Relaxed structures from a DFT study of an adlayer of CH3CH(CH3)O on Si/Ti-terminated C54-TiSi2(131) (axes a < b < c)

They can include metastable forms and reference structures, such as a clean host or a free molecule. Learned potentials proposed many of the starting structures, and made any amorphous part.

A slab (C9H21O3Si48Ti24), relaxed in rev-vdW-DF2 with the first 36 atoms held:
105
Lattice="11.2998 0 0 -0.3276 9.7828 0 0 0 27.5" pbc="T T F"
Ti 2.534 0.134 6.02
Si -0.004 1.211 6
Si 8.731 2.317 6.04
Ti 6.192 3.394 6.02
Si 3.653 4.472 6
Si 1.088 5.578 6.04
Ti 9.849 6.655 6.02
Si 7.311 7.733 6
Si 4.746 8.839 6.04
Si 6.667 0.95 6.575
Si 4.103 2.057 6.615
Ti 1.564 3.134 6.595
Si 10.325 4.211 6.575
Si 7.76 5.317 6.615
Ti 5.221 6.395 6.595
Si 2.682 7.472 6.575
Si 0.117 8.578 6.615
Ti 8.879 9.656 6.595
Si 4.083 0.167 8.302
Si 1.518 1.274 8.342
Ti 10.279 2.351 8.322
Si 7.74 3.428 8.302
Si 5.175 4.535 8.342
Ti 2.636 5.612 8.322
Si 0.098 6.689 8.302
Si 8.832 7.796 8.342
Ti 6.294 8.873 8.322
Si 8.189 1.013 8.918
Ti 5.651 2.09 8.898
Si 3.112 3.168 8.878
Si 0.547 4.274 8.918
Ti 9.308 5.351 8.898
Si 6.769 6.428 8.878
Si 4.204 7.535 8.918
Ti 1.666 8.612 8.898
Si 10.427 9.69 8.878
Si 0.52 2.383 10.632
Si 4.179 5.644 10.632
Si 7.836 8.904 10.632
Si 5.59 0.267 10.699
Ti 3.057 1.332 10.667
Si 9.247 3.53 10.702
Ti 6.714 4.593 10.67
Si 1.605 6.789 10.699
Ti 10.372 7.854 10.668
Ti 9.736 1.037 11.165
Si 7.233 2.142 11.196
Ti 2.094 4.297 11.161
Si 10.89 5.403 11.197
Ti 5.753 7.558 11.165
Si 3.247 8.664 11.195
Si 4.619 3.253 11.287
Si 8.276 6.514 11.291
Si 0.633 9.775 11.287
Ti 7.128 0.265 12.895
Si 4.678 1.273 12.9
Ti 10.786 3.526 12.896
Si 8.337 4.537 12.91
Ti 3.143 6.787 12.894
Si 0.696 7.797 12.901
Si 1.968 2.477 12.956
Si 5.625 5.737 12.959
Si 9.282 8.997 12.956
Si 11.188 1.044 13.448
Si 3.543 4.306 13.444
Si 8.775 2.059 13.507
Si 1.137 5.316 13.502
Si 7.202 7.565 13.457
Si 4.792 8.579 13.502
Ti 6.189 3.274 13.649
Ti 2.537 0.015 13.651
Ti 9.856 6.54 13.655
O 2.604 0.164 15.43
O 6.215 3.415 15.429
O 9.945 6.706 15.433
H 10.441 9.229 16.244
H 3.308 2.624 16.253
H 6.185 5.952 16.323
H 1.04 7.511 16.344
H 5.024 0.73 16.445
H 8.389 4.626 16.401
H 1.592 2.299 16.621
H 4.651 5.125 16.707
H 8.78 8.732 16.666
C 2.889 0.561 16.76
C 6.405 3.843 16.766
C 10.247 7.132 16.751
C 2.627 2.057 16.907
H 8.361 2.908 16.887
H 0.689 5.839 16.868
C 9.843 8.593 16.915
H 4.159 8.884 16.947
C 5.718 5.19 16.968
C 0.429 6.896 17.025
C 4.326 0.179 17.097
C 7.9 3.892 17.061
H 2.195 0 17.418
H 5.925 3.085 17.417
H 9.643 6.505 17.435
H 2.788 2.374 17.949
H 5.805 5.512 18.016
H 10.006 8.921 17.953
H 4.553 0.427 18.146
H 8.076 4.182 18.109
H 0.674 7.169 18.063

A slab (C9H21O3Si48Ti24), relaxed in rev-vdW-DF2 with the first 36 atoms held:
105
Lattice="11.2998 0 0 -0.3276 9.7828 0 0 0 27.5" pbc="T T F"
Ti 2.534 0.134 6.02
Si -0.004 1.211 6
Si 8.731 2.317 6.04
Ti 6.192 3.394 6.02
Si 3.653 4.472 6
Si 1.088 5.578 6.04
Ti 9.849 6.655 6.02
Si 7.311 7.733 6
Si 4.746 8.839 6.04
Si 6.667 0.95 6.575
Si 4.103 2.057 6.615
Ti 1.564 3.134 6.595
Si 10.325 4.211 6.575
Si 7.76 5.317 6.615
Ti 5.221 6.395 6.595
Si 2.682 7.472 6.575
Si 0.117 8.578 6.615
Ti 8.879 9.656 6.595
Si 4.083 0.167 8.302
Si 1.518 1.274 8.342
Ti 10.279 2.351 8.322
Si 7.74 3.428 8.302
Si 5.175 4.535 8.342
Ti 2.636 5.612 8.322
Si 0.098 6.689 8.302
Si 8.832 7.796 8.342
Ti 6.294 8.873 8.322
Si 8.189 1.013 8.918
Ti 5.651 2.09 8.898
Si 3.112 3.168 8.878
Si 0.547 4.274 8.918
Ti 9.308 5.351 8.898
Si 6.769 6.428 8.878
Si 4.204 7.535 8.918
Ti 1.666 8.612 8.898
Si 10.427 9.69 8.878
Si 0.521 2.382 10.632
Si 4.178 5.643 10.632
Si 7.835 8.905 10.632
Si 5.589 0.268 10.701
Ti 3.057 1.332 10.668
Si 9.247 3.528 10.7
Ti 6.714 4.593 10.668
Si 1.604 6.789 10.7
Ti 10.371 7.854 10.668
Ti 9.737 1.036 11.164
Si 7.232 2.142 11.197
Ti 2.095 4.297 11.165
Si 10.89 5.403 11.196
Ti 5.751 7.559 11.165
Si 3.247 8.664 11.196
Si 4.619 3.253 11.289
Si 8.275 6.514 11.288
Si 0.634 9.775 11.288
Ti 7.128 0.265 12.896
Si 4.68 1.275 12.906
Ti 10.785 3.526 12.895
Si 8.337 4.536 12.902
Ti 3.143 6.786 12.895
Si 0.694 7.796 12.903
Si 1.967 2.474 12.956
Si 5.625 5.736 12.956
Si 9.282 8.997 12.956
Si 11.185 1.045 13.45
Si 7.202 7.566 13.45
Si 8.777 2.057 13.503
Si 3.545 4.305 13.452
Si 1.134 5.318 13.504
Si 4.791 8.581 13.505
Ti 2.535 0.016 13.651
Ti 6.195 3.278 13.652
Ti 9.85 6.537 13.652
O 2.582 0.168 15.43
O 6.266 3.434 15.431
O 9.91 6.688 15.432
H 2.85 2.711 16.275
H 6.727 5.956 16.261
H 10.309 9.213 16.273
H 4.877 1.14 16.408
H 8.638 4.252 16.387
H 0.961 7.55 16.389
H 1.223 2.079 16.653
H 5.063 5.444 16.656
H 8.659 8.661 16.669
C 2.811 0.6 16.76
C 6.542 3.855 16.756
C 10.174 7.107 16.759
C 2.288 2.023 16.927
H 8.29 2.575 16.896
C 6.123 5.312 16.921
H 0.651 5.864 16.897
C 9.722 8.553 16.932
H 4.315 9.227 16.921
C 4.299 0.478 17.073
C 8.02 3.629 17.054
C 0.358 6.913 17.057
H 5.93 3.22 17.427
H 9.577 6.454 17.426
H 1.911 9.702 17.421
H 2.4 2.353 17.971
H 6.268 5.638 17.962
H 9.861 8.877 17.974
H 4.496 0.764 18.117
H 8.246 3.897 18.098
H 0.578 7.184 18.101

A slab (C9H21O3Si48Ti24), relaxed in rev-vdW-DF2 with the first 36 atoms held:
105
Lattice="11.2998 0 0 -0.3276 9.7828 0 0 0 27.5" pbc="T T F"
Ti 2.534 0.134 6.02
Si -0.004 1.211 6
Si 8.731 2.317 6.04
Ti 6.192 3.394 6.02
Si 3.653 4.472 6
Si 1.088 5.578 6.04
Ti 9.849 6.655 6.02
Si 7.311 7.733 6
Si 4.746 8.839 6.04
Si 6.667 0.95 6.575
Si 4.103 2.057 6.615
Ti 1.564 3.134 6.595
Si 10.325 4.211 6.575
Si 7.76 5.317 6.615
Ti 5.221 6.395 6.595
Si 2.682 7.472 6.575
Si 0.117 8.578 6.615
Ti 8.879 9.656 6.595
Si 4.083 0.167 8.302
Si 1.518 1.274 8.342
Ti 10.279 2.351 8.322
Si 7.74 3.428 8.302
Si 5.175 4.535 8.342
Ti 2.636 5.612 8.322
Si 0.098 6.689 8.302
Si 8.832 7.796 8.342
Ti 6.294 8.873 8.322
Si 8.189 1.013 8.918
Ti 5.651 2.09 8.898
Si 3.112 3.168 8.878
Si 0.547 4.274 8.918
Ti 9.308 5.351 8.898
Si 6.769 6.428 8.878
Si 4.204 7.535 8.918
Ti 1.666 8.612 8.898
Si 10.427 9.69 8.878
Si 0.521 2.382 10.632
Si 4.178 5.643 10.632
Si 7.836 8.905 10.632
Si 5.59 0.268 10.7
Ti 3.057 1.332 10.669
Si 9.247 3.528 10.7
Ti 6.714 4.593 10.668
Si 1.605 6.789 10.7
Ti 10.372 7.854 10.668
Ti 9.738 1.037 11.164
Si 7.232 2.142 11.196
Ti 2.095 4.297 11.165
Si 10.89 5.403 11.197
Ti 5.752 7.558 11.163
Si 3.247 8.664 11.196
Si 4.619 3.253 11.289
Si 8.276 6.514 11.288
Si 0.634 9.775 11.289
Ti 7.128 0.265 12.894
Si 4.679 1.274 12.904
Ti 10.785 3.526 12.895
Si 8.336 4.535 12.903
Ti 3.143 6.786 12.894
Si 0.694 7.796 12.904
Si 1.968 2.475 12.959
Si 5.625 5.736 12.957
Si 9.283 8.997 12.958
Si 7.203 7.566 13.448
Si 11.187 1.044 13.451
Si 8.777 2.056 13.504
Si 3.545 4.304 13.451
Si 1.135 5.317 13.504
Si 4.793 8.577 13.503
Ti 2.537 0.013 13.653
Ti 6.194 3.276 13.653
Ti 9.85 6.535 13.652
O 2.603 0.157 15.433
O 6.26 3.43 15.433
O 9.909 6.679 15.433
H 3.025 2.666 16.308
H 6.824 5.928 16.269
H 10.384 9.184 16.295
H 4.965 0.99 16.395
H 8.647 4.135 16.43
H 0.976 7.457 16.422
H 5.13 5.497 16.633
H 1.372 2.12 16.705
H 8.712 8.685 16.669
C 2.876 0.555 16.765
C 6.529 3.839 16.762
C 10.173 7.081 16.766
H 8.214 2.478 16.938
C 6.177 5.315 16.918
H 0.607 5.78 16.912
C 9.768 8.54 16.943
H 4.319 9.082 16.877
C 2.436 2.001 16.96
C 4.36 0.347 17.054
C 7.989 3.545 17.089
C 0.345 6.835 17.078
H 5.875 3.234 17.422
H 9.546 6.444 17.422
H 1.95 9.679 17.425
H 2.583 2.309 18.006
H 6.318 5.634 17.962
H 9.907 8.853 17.989
H 4.586 0.601 18.101
H 8.209 3.806 18.135
H 0.564 7.092 18.125

A slab (C12H28O4Si48Ti24), relaxed in rev-vdW-DF2 with the first 36 atoms held:
116
Lattice="11.2998 0 0 -0.3276 9.7828 0 0 0 27.5" pbc="T T F"
Ti 2.534 0.134 6.02
Si -0.004 1.211 6
Si 8.731 2.317 6.04
Ti 6.192 3.394 6.02
Si 3.653 4.472 6
Si 1.088 5.578 6.04
Ti 9.849 6.655 6.02
Si 7.311 7.733 6
Si 4.746 8.839 6.04
Si 6.667 0.95 6.575
Si 4.103 2.057 6.615
Ti 1.564 3.134 6.595
Si 10.325 4.211 6.575
Si 7.76 5.317 6.615
Ti 5.221 6.395 6.595
Si 2.682 7.472 6.575
Si 0.117 8.578 6.615
Ti 8.879 9.656 6.595
Si 4.083 0.167 8.302
Si 1.518 1.274 8.342
Ti 10.279 2.351 8.322
Si 7.74 3.428 8.302
Si 5.175 4.535 8.342
Ti 2.636 5.612 8.322
Si 0.098 6.689 8.302
Si 8.832 7.796 8.342
Ti 6.294 8.873 8.322
Si 8.189 1.013 8.918
Ti 5.651 2.09 8.898
Si 3.112 3.168 8.878
Si 0.547 4.274 8.918
Ti 9.308 5.351 8.898
Si 6.769 6.428 8.878
Si 4.204 7.535 8.918
Ti 1.666 8.612 8.898
Si 10.427 9.69 8.878
Si 0.524 2.398 10.621
Si 4.176 5.64 10.633
Si 7.835 8.91 10.629
Si 5.605 0.247 10.681
Ti 3.055 1.3 10.652
Si 9.234 3.524 10.689
Ti 6.711 4.601 10.67
Si 1.594 6.797 10.709
Ti 10.37 7.864 10.664
Ti 9.735 1.048 11.164
Si 7.23 2.144 11.2
Si 4.655 3.194 11.164
Si 10.836 5.403 11.158
Ti 5.76 7.55 11.155
Si 3.257 8.635 11.21
Si 0.954 0.014 11.264
Ti 2.063 4.324 11.314
Si 8.268 6.522 11.293
Ti 7.123 0.273 12.887
Si 4.668 1.239 12.884
Ti 10.792 3.534 12.884
Si 8.33 4.538 12.898
Si 0.63 7.854 12.865
Si 1.938 2.396 12.977
Si 5.684 5.774 13.012
Ti 3.137 6.752 12.975
Si 9.293 9.019 12.959
Si 3.786 4.11 13.203
Si 7.22 7.601 13.426
Si 11.152 1.064 13.476
Si 8.784 2.062 13.515
Si 0.942 5.483 13.548
Si 4.796 8.554 13.496
Ti 6.203 3.228 13.65
Ti 2.205 9.775 13.648
Ti 9.804 6.558 13.668
O 2.131 6.056 14.753
O 2.439 0.009 15.439
O 6.225 3.049 15.442
O 9.647 6.603 15.453
H 3.079 4.457 15.688
H 6.62 0.434 15.951
C 2.596 5.415 15.979
H 4.498 6.462 15.96
H 4.941 0.89 16.34
H 0.648 4.537 16.349
H 0.948 2.024 16.42
H 7.874 4.874 16.397
H 10.875 9.538 16.362
H 7.248 7.356 16.47
C 3.625 6.33 16.617
H 0.563 8.088 16.63
C 5.989 0.987 16.665
C 6.399 2.455 16.715
C 1.988 0.164 16.769
H 2.673 2.218 16.829
H 9.523 4.363 16.841
C 9.22 6.511 16.796
H 3.184 7.321 16.806
H 8.514 8.566 16.809
C 1.408 5.133 16.879
H 7.479 2.517 16.959
C 0.396 9.12 16.967
C 1.764 1.643 17.055
C 8.729 5.093 17.056
C 8.149 7.562 17.071
H 0.946 6.073 17.211
H 10.098 6.719 17.438
H 2.464 9.562 17.433
H 4.529 3.174 17.534
H 3.966 5.902 17.572
H 6.104 0.519 17.656
H 5.895 4.304 17.736
C 5.605 3.245 17.752
H 1.734 4.57 17.766
H 0.094 9.115 18.026
H 1.494 1.801 18.11
H 8.415 4.974 18.105
H 7.871 7.555 18.137
H 5.783 2.844 18.761

A slab (C12H28O4Si48Ti24), relaxed in rev-vdW-DF2 with the first 36 atoms held:
116
Lattice="11.2998 0 0 -0.3276 9.7828 0 0 0 27.5" pbc="T T F"
Ti 2.534 0.134 6.02
Si -0.004 1.211 6
Si 8.731 2.317 6.04
Ti 6.192 3.394 6.02
Si 3.653 4.472 6
Si 1.088 5.578 6.04
Ti 9.849 6.655 6.02
Si 7.311 7.733 6
Si 4.746 8.839 6.04
Si 6.667 0.95 6.575
Si 4.103 2.057 6.615
Ti 1.564 3.134 6.595
Si 10.325 4.211 6.575
Si 7.76 5.317 6.615
Ti 5.221 6.395 6.595
Si 2.682 7.472 6.575
Si 0.117 8.578 6.615
Ti 8.879 9.656 6.595
Si 4.083 0.167 8.302
Si 1.518 1.274 8.342
Ti 10.279 2.351 8.322
Si 7.74 3.428 8.302
Si 5.175 4.535 8.342
Ti 2.636 5.612 8.322
Si 0.098 6.689 8.302
Si 8.832 7.796 8.342
Ti 6.294 8.873 8.322
Si 8.189 1.013 8.918
Ti 5.651 2.09 8.898
Si 3.112 3.168 8.878
Si 0.547 4.274 8.918
Ti 9.308 5.351 8.898
Si 6.769 6.428 8.878
Si 4.204 7.535 8.918
Ti 1.666 8.612 8.898
Si 10.427 9.69 8.878
Si 0.522 2.377 10.62
Si 4.178 5.643 10.631
Ti 10.385 7.85 10.646
Si 7.838 8.903 10.629
Si 5.591 0.262 10.697
Ti 3.062 1.333 10.659
Si 9.245 3.533 10.716
Ti 6.711 4.6 10.681
Si 1.61 6.791 10.695
Ti 5.751 7.556 11.15
Ti 9.729 1.029 11.193
Si 7.203 2.143 11.21
Ti 2.086 4.299 11.161
Si 10.894 5.404 11.189
Si 3.246 8.667 11.178
Si 4.619 3.253 11.275
Si 8.289 6.52 11.263
Si 0.636 9.778 11.303
Ti 7.154 0.26 12.941
Si 4.666 1.287 12.888
Ti 10.829 3.551 12.884
Ti 3.15 6.806 12.882
Si 0.705 7.796 12.891
Si 9.374 8.932 12.889
Si 1.994 2.482 12.964
Si 8.299 4.592 12.962
Si 5.621 5.772 12.969
Si 11.229 1.073 13.445
Si 8.811 2.216 13.37
Si 3.561 4.332 13.407
Si 7.221 7.567 13.427
Si 1.164 5.333 13.515
Si 4.8 8.595 13.472
Ti 2.546 0.011 13.642
Ti 6.126 3.323 13.644
Ti 9.865 6.523 13.653
O 7.956 1.288 14.598
O 5.948 3.416 15.439
O 9.754 6.413 15.446
O 2.186 9.715 15.431
H 9.135 0.052 15.77
C 8.383 0.845 15.943
H 9.878 2.408 16.143
H 4.462 5.592 16.138
H 6.398 9.236 16.067
H 3.349 3.321 16.244
H 2.183 7.209 16.376
H -0.017 8.579 16.409
H 8.685 5.04 16.5
C 7.164 0.282 16.645
H 6.176 5.773 16.589
C 9.004 2.014 16.683
C 5.425 3.74 16.714
H 11.143 4.559 16.695
C 9.405 5.859 16.7
H 6.403 1.064 16.77
H 4.273 1.899 16.775
H 8.267 2.822 16.802
C 5.242 5.248 16.835
H 3.716 8.03 16.771
C 1.979 9.329 16.773
H 0.376 0.523 16.86
C 4.125 2.975 16.945
H 7.851 7.331 17.011
C 2.645 7.979 17.016
C 0.482 9.315 17.06
H 2.791 0.31 17.415
C 10.652 5.282 17.363
H 6.175 3.409 17.464
H 0.07 6.085 17.588
C 8.714 6.919 17.551
H 7.125 9.684 17.636
H 9.335 1.686 17.68
H 9.409 7.74 17.782
H 4.94 5.519 17.859
H 3.767 3.131 17.975
H 2.538 7.676 18.07
H 0.293 9.051 18.112
H 10.387 4.772 18.303
H 8.358 6.482 18.497

A slab (C12H28O4Si48Ti24), relaxed in rev-vdW-DF2 with the first 36 atoms held:
116
Lattice="11.2998 0 0 -0.3276 9.7828 0 0 0 27.5" pbc="T T F"
Ti 2.534 0.134 6.02
Si -0.004 1.211 6
Si 8.731 2.317 6.04
Ti 6.192 3.394 6.02
Si 3.653 4.472 6
Si 1.088 5.578 6.04
Ti 9.849 6.655 6.02
Si 7.311 7.733 6
Si 4.746 8.839 6.04
Si 6.667 0.95 6.575
Si 4.103 2.057 6.615
Ti 1.564 3.134 6.595
Si 10.325 4.211 6.575
Si 7.76 5.317 6.615
Ti 5.221 6.395 6.595
Si 2.682 7.472 6.575
Si 0.117 8.578 6.615
Ti 8.879 9.656 6.595
Si 4.083 0.167 8.302
Si 1.518 1.274 8.342
Ti 10.279 2.351 8.322
Si 7.74 3.428 8.302
Si 5.175 4.535 8.342
Ti 2.636 5.612 8.322
Si 0.098 6.689 8.302
Si 8.832 7.796 8.342
Ti 6.294 8.873 8.322
Si 8.189 1.013 8.918
Ti 5.651 2.09 8.898
Si 3.112 3.168 8.878
Si 0.547 4.274 8.918
Ti 9.308 5.351 8.898
Si 6.769 6.428 8.878
Si 4.204 7.535 8.918
Ti 1.666 8.612 8.898
Si 10.427 9.69 8.878
Si 0.522 2.374 10.615
Si 4.18 5.643 10.63
Ti 10.385 7.849 10.647
Si 7.836 8.905 10.634
Si 5.591 0.266 10.707
Ti 3.062 1.333 10.663
Si 9.243 3.532 10.71
Ti 6.713 4.601 10.68
Si 1.613 6.788 10.69
Ti 9.729 1.028 11.189
Si 7.198 2.145 11.215
Ti 2.089 4.293 11.151
Si 10.89 5.405 11.186
Ti 5.751 7.559 11.159
Si 3.248 8.666 11.179
Si 4.621 3.252 11.277
Si 8.287 6.52 11.254
Si 0.635 9.778 11.303
Si 4.66 1.287 12.911
Ti 10.831 3.55 12.873
Ti 3.153 6.804 12.88
Si 0.704 7.788 12.878
Si 9.37 8.931 12.894
Ti 7.153 0.262 12.954
Si 1.992 2.477 12.958
Si 8.296 4.608 12.975
Si 5.621 5.773 12.962
Si 8.799 2.242 13.332
Si 11.218 1.074 13.437
Si 3.552 4.324 13.41
Si 7.237 7.569 13.431
Si 1.17 5.323 13.483
Si 4.794 8.599 13.494
Ti 2.528 0.004 13.646
Ti 6.121 3.342 13.669
Ti 9.886 6.519 13.675
O 7.95 1.361 14.591
O 2.462 0.048 15.438
O 6.012 3.586 15.46
O 10.037 6.529 15.465
H 9.269 0.247 15.727
C 8.465 0.98 15.925
H 9.81 2.688 16.033
H 6.469 6.208 16.101
H 6.6 9.25 16.137
H 4.098 5.411 16.222
H 1.853 2.443 16.445
H 1.177 7.134 16.384
H 0.938 5.371 16.489
H 0.468 1.34 16.603
C 9.019 2.205 16.628
H 7.815 5.149 16.563
C 7.324 0.339 16.681
H 4.263 1.451 16.749
C 5.848 4.225 16.715
C 2.395 0.376 16.808
H 6.514 1.068 16.817
H 8.219 2.933 16.811
H 3.721 3.768 16.802
C 6.782 5.428 16.813
C 10.436 6.543 16.82
C 4.393 4.627 16.937
C 0.644 6.336 16.927
C 1.468 1.571 16.997
H 10.471 8.699 16.955
H 4.097 9.51 17.18
C 3.807 0.626 17.32
H 9.922 5.699 17.322
H 8.889 7.961 17.349
H 1.64 9.283 17.338
H 6.13 3.481 17.49
C 9.977 7.851 17.456
H 9.454 1.904 17.593
H 7.671 0.006 17.671
H 6.76 5.848 17.831
H 4.261 5.019 17.958
H 0.958 6.352 17.982
H 1.378 1.832 18.064
H 3.799 0.89 18.388
H 10.232 7.875 18.527

A slab (C12H28O4Si48Ti24), relaxed in rev-vdW-DF2 with the first 36 atoms held:
116
Lattice="11.2998 0 0 -0.3276 9.7828 0 0 0 27.5" pbc="T T F"
Ti 2.534 0.134 6.02
Si -0.004 1.211 6
Si 8.731 2.317 6.04
Ti 6.192 3.394 6.02
Si 3.653 4.472 6
Si 1.088 5.578 6.04
Ti 9.849 6.655 6.02
Si 7.311 7.733 6
Si 4.746 8.839 6.04
Si 6.667 0.95 6.575
Si 4.103 2.057 6.615
Ti 1.564 3.134 6.595
Si 10.325 4.211 6.575
Si 7.76 5.317 6.615
Ti 5.221 6.395 6.595
Si 2.682 7.472 6.575
Si 0.117 8.578 6.615
Ti 8.879 9.656 6.595
Si 4.083 0.167 8.302
Si 1.518 1.274 8.342
Ti 10.279 2.351 8.322
Si 7.74 3.428 8.302
Si 5.175 4.535 8.342
Ti 2.636 5.612 8.322
Si 0.098 6.689 8.302
Si 8.832 7.796 8.342
Ti 6.294 8.873 8.322
Si 8.189 1.013 8.918
Ti 5.651 2.09 8.898
Si 3.112 3.168 8.878
Si 0.547 4.274 8.918
Ti 9.308 5.351 8.898
Si 6.769 6.428 8.878
Si 4.204 7.535 8.918
Ti 1.666 8.612 8.898
Si 10.427 9.69 8.878
Si 0.522 2.377 10.62
Si 4.178 5.644 10.631
Ti 10.385 7.85 10.646
Si 7.838 8.903 10.629
Si 5.591 0.262 10.697
Ti 3.062 1.333 10.659
Si 9.245 3.533 10.716
Ti 6.711 4.601 10.681
Si 1.61 6.791 10.695
Ti 5.752 7.556 11.15
Ti 9.729 1.029 11.193
Si 7.203 2.143 11.21
Ti 2.086 4.3 11.161
Si 10.894 5.405 11.189
Si 3.246 8.667 11.179
Si 4.619 3.253 11.275
Si 8.289 6.52 11.263
Si 0.636 9.778 11.303
Ti 7.153 0.261 12.941
Si 4.666 1.287 12.888
Ti 10.829 3.552 12.884
Ti 3.15 6.807 12.882
Si 0.706 7.796 12.891
Si 9.373 8.933 12.89
Si 1.994 2.483 12.964
Si 8.299 4.592 12.963
Si 5.621 5.773 12.969
Si 11.228 1.073 13.446
Si 8.811 2.217 13.369
Si 3.561 4.331 13.406
Si 7.221 7.568 13.427
Si 1.164 5.333 13.516
Si 4.8 8.596 13.472
Ti 2.546 0.012 13.642
Ti 6.125 3.323 13.645
Ti 9.865 6.523 13.654
O 7.953 1.292 14.597
O 5.947 3.42 15.439
O 9.756 6.415 15.446
O 2.187 9.719 15.432
H 9.128 0.056 15.774
C 8.377 0.851 15.945
H 9.873 2.412 16.143
H 4.465 5.603 16.132
H 6.389 9.245 16.067
H 3.348 3.337 16.249
H 2.173 7.215 16.379
H -0.02 8.597 16.414
H 8.681 5.05 16.505
C 7.156 0.29 16.645
H 6.18 5.783 16.578
C 8.997 2.021 16.683
C 5.426 3.752 16.713
H 11.137 4.567 16.711
C 9.402 5.869 16.702
H 6.395 1.074 16.767
H 4.268 1.914 16.784
H 8.261 2.83 16.799
C 5.246 5.261 16.829
H 3.711 8.028 16.772
C 1.98 9.336 16.774
H 0.383 0.541 16.864
C 4.125 2.991 16.95
H 7.849 7.346 16.999
C 2.639 7.983 17.018
C 0.483 9.331 17.064
H 2.798 0.315 17.414
C 10.644 5.294 17.374
H 6.175 3.422 17.465
C 8.709 6.935 17.545
H 0.064 6.097 17.597
H 7.114 9.693 17.637
H 9.327 1.694 17.681
H 9.405 7.756 17.774
H 4.947 5.536 17.853
H 3.769 3.151 17.98
H 2.531 7.68 18.071
H 0.295 9.068 18.116
H 10.376 4.79 18.315
H 8.348 6.504 18.491

A slab (C15H35O5Si48Ti24), relaxed in rev-vdW-DF2 with the first 36 atoms held:
127
Lattice="11.2998 0 0 -0.3276 9.7828 0 0 0 27.5" pbc="T T F"
Ti 2.534 0.134 6.02
Si -0.004 1.211 6
Si 8.731 2.317 6.04
Ti 6.192 3.394 6.02
Si 3.653 4.472 6
Si 1.088 5.578 6.04
Ti 9.849 6.655 6.02
Si 7.311 7.733 6
Si 4.746 8.839 6.04
Si 6.667 0.95 6.575
Si 4.103 2.057 6.615
Ti 1.564 3.134 6.595
Si 10.325 4.211 6.575
Si 7.76 5.317 6.615
Ti 5.221 6.395 6.595
Si 2.682 7.472 6.575
Si 0.117 8.578 6.615
Ti 8.879 9.656 6.595
Si 4.083 0.167 8.302
Si 1.518 1.274 8.342
Ti 10.279 2.351 8.322
Si 7.74 3.428 8.302
Si 5.175 4.535 8.342
Ti 2.636 5.612 8.322
Si 0.098 6.689 8.302
Si 8.832 7.796 8.342
Ti 6.294 8.873 8.322
Si 8.189 1.013 8.918
Ti 5.651 2.09 8.898
Si 3.112 3.168 8.878
Si 0.547 4.274 8.918
Ti 9.308 5.351 8.898
Si 6.769 6.428 8.878
Si 4.204 7.535 8.918
Ti 1.666 8.612 8.898
Si 10.427 9.69 8.878
Ti 3.066 1.315 10.65
Si 0.528 2.383 10.62
Si 4.17 5.637 10.618
Si 7.842 8.92 10.614
Si 5.568 0.241 10.678
Si 9.219 3.522 10.692
Ti 6.716 4.601 10.669
Si 1.59 6.795 10.696
Ti 10.371 7.865 10.691
Si 7.2 2.109 11.128
Si 10.836 5.371 11.128
Ti 5.752 7.559 11.142
Si 4.651 3.217 11.188
Si 3.239 8.644 11.203
Si 0.68 9.748 11.172
Ti 9.74 1.058 11.292
Ti 2.087 4.314 11.281
Si 8.27 6.535 11.272
Ti 7.079 0.212 12.859
Si 4.664 1.28 12.873
Si 2.033 2.38 12.897
Ti 10.741 3.442 12.921
Si 8.281 4.633 12.947
Si 5.632 5.743 12.919
Ti 3.104 6.737 12.91
Si 0.649 7.897 12.98
Si 9.264 8.975 12.996
Si 8.465 2.188 13.298
Si 0.818 5.452 13.27
Si 3.654 4.189 13.445
Si 7.191 7.557 13.437
Si 0.034 0.902 13.479
Si 4.778 8.499 13.461
Ti 2.587 0.007 13.709
Ti 6.122 3.301 13.667
Ti 9.79 6.573 13.733
O 2.934 5.362 14.606
O 10.744 2.116 14.672
O 3.004 0.156 15.48
O 6.235 3.439 15.483
O 9.681 6.648 15.539
H 1.156 2.224 15.818
C 0.063 2.207 15.992
H 11.111 4.36 16.005
C 3.256 5.608 16.01
H 4.276 6.037 16.032
H 2.291 7.558 15.972
H 5.213 9.065 16.012
H 4.381 1.467 16.223
H 8.043 3.994 16.225
H 7.239 7.534 16.241
H 0.067 0.062 16.28
H 3.95 3.589 16.378
H 1.22 6.189 16.361
H 7.683 1.497 16.45
C 2.228 6.602 16.51
H 8.445 8.803 16.547
C 3.849 0.553 16.555
C 7.089 3.576 16.603
H 2.199 3.856 16.644
C 10.914 3.493 16.654
H 9.884 0.892 16.841
C 10.978 0.966 16.775
C 3.198 4.293 16.759
H 9.837 3.458 16.866
C 9.184 6.788 16.858
C 8.072 7.829 16.898
C 4.564 9.266 16.876
H 8.761 5.809 17.144
C 7.339 2.205 17.22
H 6.251 5.507 17.156
H 4.082 8.327 17.179
H 10.858 8.013 17.511
H 2.308 1.683 17.605
H 0.146 3.632 17.608
C 6.504 4.546 17.626
H 2.369 6.795 17.585
H 6.407 1.821 17.657
H 5.202 9.606 17.705
C 3.02 0.872 17.795
H 0.087 1.004 17.795
H 3.382 4.458 17.832
C 10.313 7.114 17.833
H 11.024 6.282 17.904
H 7.685 7.943 17.923
H 8.095 2.264 18.019
H 5.599 4.122 18.083
H 2.134 9.762 18.118
H 7.233 4.733 18.43
H 3.681 1.184 18.618
H 9.898 7.297 18.836
